Relaxed structures: Ba2Ta2O7

Shear strain was applied to Ba2Ta2O7 between [001] and [010]. The strain is the decrease of the right angle between them, in hundredths of a radian. Indices refer to the conventional cell of the ordered crystal (Imma). Only the atoms relaxed in the strained cells.

Ba2Ta2O7 (Imma), relaxed in vdW-DF2 (VASP):
{"group": "Imma", "cell": {"a": 7.815, "b": 10.94, "c": 8.14}, "sites": [["Ba", "4a", 0, 0, 0], ["Ba", "4d", 0.25, 0.25, 0.75], ["O", "4e", 0, 0.25, 0.1644], ["O", "8h", 0, 0.0903, 0.7104], ["O", "16j", 0.1898, 0.1188, 0.4183], ["Ta", "4b", 0, 0, 0.5], ["Ta", "4c", 0.25, 0.25, 0.25]]}

Ba2Ta2O7 (Imma), relaxed in r2SCAN+D3(BJ)-ATM (our DFT code):
{"group": "Imma", "cell": {"a": 7.634, "b": 10.679, "c": 7.955}, "sites": [["Ba", "4a", 0, 0, 0], ["Ba", "4d", 0.25, 0.25, 0.75], ["O", "4e", 0, 0.25, 0.1639], ["O", "8h", 0, 0.0906, 0.7102], ["O", "16j", 0.1897, 0.1187, 0.4182], ["Ta", "4b", 0, 0, 0.5], ["Ta", "4c", 0.25, 0.25, 0.25]]}

Ba2Ta2O7 (Imma), +1.2% shear strain between [001] and [010], relaxed in r2SCAN (our DFT code):
{"group": "C2/m", "cell": {"a": 13.265, "b": 7.647, "c": 7.973, "beta": 126.26}, "sites": [["Ba", "2a", 0, 0, 0], ["Ba", "2d", 0, 0.5, 0.5], ["Ba", "4e", 0.25, 0.25, 0], ["O", "4i", 0.09, 0, 0.799], ["O", "4i", 0.091, 0.5, 0.8802], ["O", "4i", 0.2497, 0.5, 0.5853], ["O", "8j", 0.1185, 0.1898, 0.5367], ["O", "8j", 0.119, 0.3109, 0.2013], ["Ta", "2b", 0, 0.5, 0], ["Ta", "2c", 0, 0, 0.5], ["Ta", "4f", 0.25, 0.25, 0.5]]}

Ba2Ta2O7 (Imma), +1.2% shear strain between [001] and [010], relaxed in PBEsol (our DFT code):
{"group": "C2/m", "cell": {"a": 13.208, "b": 7.613, "c": 7.926, "beta": 126.18}, "sites": [["Ba", "2a", 0, 0, 0], ["Ba", "2d", 0, 0.5, 0.5], ["Ba", "4e", 0.25, 0.25, 0], ["O", "4i", 0.0908, 0, 0.8014], ["O", "4i", 0.0918, 0.5, 0.8794], ["O", "4i", 0.2497, 0.5, 0.585], ["O", "8j", 0.1182, 0.1908, 0.5375], ["O", "8j", 0.1188, 0.31, 0.2], ["Ta", "2b", 0, 0.5, 0], ["Ta", "2c", 0, 0, 0.5], ["Ta", "4f", 0.25, 0.25, 0.5]]}

Ba2Ta2O7 (Imma), +1.2% shear strain between [001] and [010], relaxed in vdW-DF2 (VASP):
{"group": "C2/m", "cell": {"a": 13.558, "b": 7.815, "c": 8.141, "beta": 126.21}, "sites": [["Ba", "2a", 0, 0, 0], ["Ba", "2d", 0, 0.5, 0.5], ["Ba", "4e", 0.25, 0.25, 0], ["O", "4i", 0.0898, 0, 0.7993], ["O", "4i", 0.0907, 0.5, 0.8794], ["O", "4i", 0.2495, 0.5, 0.5851], ["O", "8j", 0.1185, 0.19, 0.5369], ["O", "8j", 0.1191, 0.3105, 0.2009], ["Ta", "2b", 0, 0.5, 0], ["Ta", "2c", 0, 0, 0.5], ["Ta", "4f", 0.25, 0.25, 0.5]]}

Ba2Ta2O7 (Imma), +1.2% shear strain between [001] and [010], relaxed in HSE06 (our DFT code):
{"group": "C2/m", "cell": {"a": 13.245, "b": 7.631, "c": 7.965, "beta": 126.28}, "sites": [["Ba", "2a", 0, 0, 0], ["Ba", "2d", 0, 0.5, 0.5], ["Ba", "4e", 0.25, 0.25, 0], ["O", "4i", 0.09, 0, 0.7988], ["O", "4i", 0.091, 0.5, 0.8804], ["O", "4i", 0.2496, 0.5, 0.5846], ["O", "8j", 0.1184, 0.1901, 0.5365], ["O", "8j", 0.119, 0.3106, 0.2012], ["Ta", "2b", 0, 0.5, 0], ["Ta", "2c", 0, 0, 0.5], ["Ta", "4f", 0.25, 0.25, 0.5]]}

Ba2Ta2O7 (Imma), +2.4% shear strain between [001] and [010], relaxed in r2SCAN (our DFT code):
{"group": "C2/m", "cell": {"a": 13.188, "b": 7.647, "c": 7.973, "beta": 125.81}, "sites": [["Ba", "2a", 0, 0, 0], ["Ba", "2d", 0, 0.5, 0.5], ["Ba", "4e", 0.25, 0.25, 0], ["O", "4i", 0.0895, 0, 0.7976], ["O", "4i", 0.0916, 0.5, 0.8799], ["O", "4i", 0.2493, 0.5, 0.5849], ["O", "8j", 0.1182, 0.1902, 0.5368], ["O", "8j", 0.1192, 0.3112, 0.2017], ["Ta", "2b", 0, 0.5, 0], ["Ta", "2c", 0, 0, 0.5], ["Ta", "4f", 0.25, 0.25, 0.5]]}

Ba2Ta2O7 (Imma), +2.4% shear strain between [001] and [010], relaxed in PBEsol (our DFT code):
{"group": "C2/m", "cell": {"a": 13.132, "b": 7.613, "c": 7.926, "beta": 125.74}, "sites": [["Ba", "2a", 0, 0, 0], ["Ba", "2d", 0, 0.5, 0.5], ["Ba", "4e", 0.25, 0.25, 0], ["O", "4i", 0.0903, 0, 0.7999], ["O", "4i", 0.0923, 0.5, 0.879], ["O", "4i", 0.2493, 0.5, 0.5846], ["O", "8j", 0.118, 0.1913, 0.5376], ["O", "8j", 0.119, 0.3103, 0.2005], ["Ta", "2b", 0, 0.5, 0], ["Ta", "2c", 0, 0, 0.5], ["Ta", "4f", 0.25, 0.25, 0.5]]}

Ba2Ta2O7 (Imma), +2.4% shear strain between [001] and [010], relaxed in vdW-DF2 (VASP):
{"group": "C2/m", "cell": {"a": 13.48, "b": 7.815, "c": 8.141, "beta": 125.77}, "sites": [["Ba", "2a", 0, 0, 0], ["Ba", "2d", 0, 0.5, 0.5], ["Ba", "4e", 0.25, 0.25, 0], ["O", "4i", 0.0894, 0, 0.7979], ["O", "4i", 0.0911, 0.5, 0.8789], ["O", "4i", 0.249, 0.5, 0.5845], ["O", "8j", 0.1182, 0.1903, 0.5366], ["O", "8j", 0.1194, 0.3107, 0.2012], ["Ta", "2b", 0, 0.5, 0], ["Ta", "2c", 0, 0, 0.5], ["Ta", "4f", 0.25, 0.25, 0.5]]}

Ba2Ta2O7 (Imma), +2.4% shear strain between [001] and [010], relaxed in HSE06 (our DFT code):
{"group": "C2/m", "cell": {"a": 13.168, "b": 7.631, "c": 7.966, "beta": 125.83}, "sites": [["Ba", "2a", 0, 0, 0], ["Ba", "2d", 0, 0.5, 0.5], ["Ba", "4e", 0.25, 0.25, 0], ["O", "4i", 0.0895, 0, 0.7974], ["O", "4i", 0.0915, 0.5, 0.8801], ["O", "4i", 0.2492, 0.5, 0.5841], ["O", "8j", 0.1181, 0.1905, 0.5364], ["O", "8j", 0.1192, 0.3109, 0.2016], ["Ta", "2b", 0, 0.5, 0], ["Ta", "2c", 0, 0, 0.5], ["Ta", "4f", 0.25, 0.25, 0.5]]}

Ba2Ta2O7 (Imma), +3.6% shear strain between [001] and [010], relaxed in r2SCAN (our DFT code):
{"group": "C2/m", "cell": {"a": 13.111, "b": 7.647, "c": 7.974, "beta": 125.37}, "sites": [["Ba", "2a", 0, 0, 0], ["Ba", "2d", 0, 0.5, 0.5], ["Ba", "4e", 0.25, 0.25, 0], ["O", "4i", 0.0889, 0, 0.7962], ["O", "4i", 0.0921, 0.5, 0.8795], ["O", "4i", 0.249, 0.5, 0.5845], ["O", "8j", 0.118, 0.1906, 0.5369], ["O", "8j", 0.1194, 0.3114, 0.2021], ["Ta", "2b", 0, 0.5, 0], ["Ta", "2c", 0, 0, 0.5], ["Ta", "4f", 0.25, 0.25, 0.5]]}

Ba2Ta2O7 (Imma), +3.6% shear strain between [001] and [010], relaxed in PBEsol (our DFT code):
{"group": "C2/m", "cell": {"a": 13.055, "b": 7.613, "c": 7.927, "beta": 125.29}, "sites": [["Ba", "2a", 0, 0, 0], ["Ba", "2d", 0, 0.5, 0.5], ["Ba", "4e", 0.25, 0.25, 0], ["O", "4i", 0.0897, 0, 0.7985], ["O", "4i", 0.0928, 0.5, 0.8786], ["O", "4i", 0.249, 0.5, 0.5841], ["O", "8j", 0.1177, 0.1917, 0.5378], ["O", "8j", 0.1192, 0.3106, 0.2009], ["Ta", "2b", 0, 0.5, 0], ["Ta", "2c", 0, 0, 0.5], ["Ta", "4f", 0.25, 0.25, 0.5]]}

Ba2Ta2O7 (Imma), +3.6% shear strain between [001] and [010], relaxed in vdW-DF2 (VASP):
{"group": "C2/m", "cell": {"a": 13.402, "b": 7.815, "c": 8.142, "beta": 125.32}, "sites": [["Ba", "2a", 0, 0, 0], ["Ba", "2d", 0, 0.5, 0.5], ["Ba", "4e", 0.25, 0.25, 0], ["O", "4i", 0.0889, 0, 0.7966], ["O", "4i", 0.0916, 0.5, 0.8784], ["O", "4i", 0.2485, 0.5, 0.5839], ["O", "8j", 0.1179, 0.1906, 0.5365], ["O", "8j", 0.1197, 0.3108, 0.2014], ["Ta", "2b", 0, 0.5, 0], ["Ta", "2c", 0, 0, 0.5], ["Ta", "4f", 0.25, 0.25, 0.5]]}

Ba2Ta2O7 (Imma), +3.6% shear strain between [001] and [010], relaxed in r2SCAN+D3(BJ)-ATM (our DFT code):
{"group": "C2/m", "cell": {"a": 13.086, "b": 7.634, "c": 7.956, "beta": 125.35}, "sites": [["Ba", "2a", 0, 0, 0], ["Ba", "2d", 0, 0.5, 0.5], ["Ba", "4e", 0.25, 0.25, 0], ["O", "4i", 0.089, 0, 0.7966], ["O", "4i", 0.0922, 0.5, 0.8793], ["O", "4i", 0.2491, 0.5, 0.585], ["O", "8j", 0.118, 0.1909, 0.5373], ["O", "8j", 0.1194, 0.3113, 0.2019], ["Ta", "2b", 0, 0.5, 0], ["Ta", "2c", 0, 0, 0.5], ["Ta", "4f", 0.25, 0.25, 0.5]]}

Ba2Ta2O7 (Imma), +3.6% shear strain between [001] and [010], relaxed in HSE06 (our DFT code):
{"group": "C2/m", "cell": {"a": 13.092, "b": 7.631, "c": 7.966, "beta": 125.39}, "sites": [["Ba", "2a", 0, 0, 0], ["Ba", "2d", 0, 0.5, 0.5], ["Ba", "4e", 0.25, 0.25, 0], ["O", "4i", 0.0889, 0, 0.796], ["O", "4i", 0.092, 0.5, 0.8797], ["O", "4i", 0.2488, 0.5, 0.5836], ["O", "8j", 0.1178, 0.1909, 0.5364], ["O", "8j", 0.1195, 0.3111, 0.2019], ["Ta", "2b", 0, 0.5, 0], ["Ta", "2c", 0, 0, 0.5], ["Ta", "4f", 0.25, 0.25, 0.5]]}
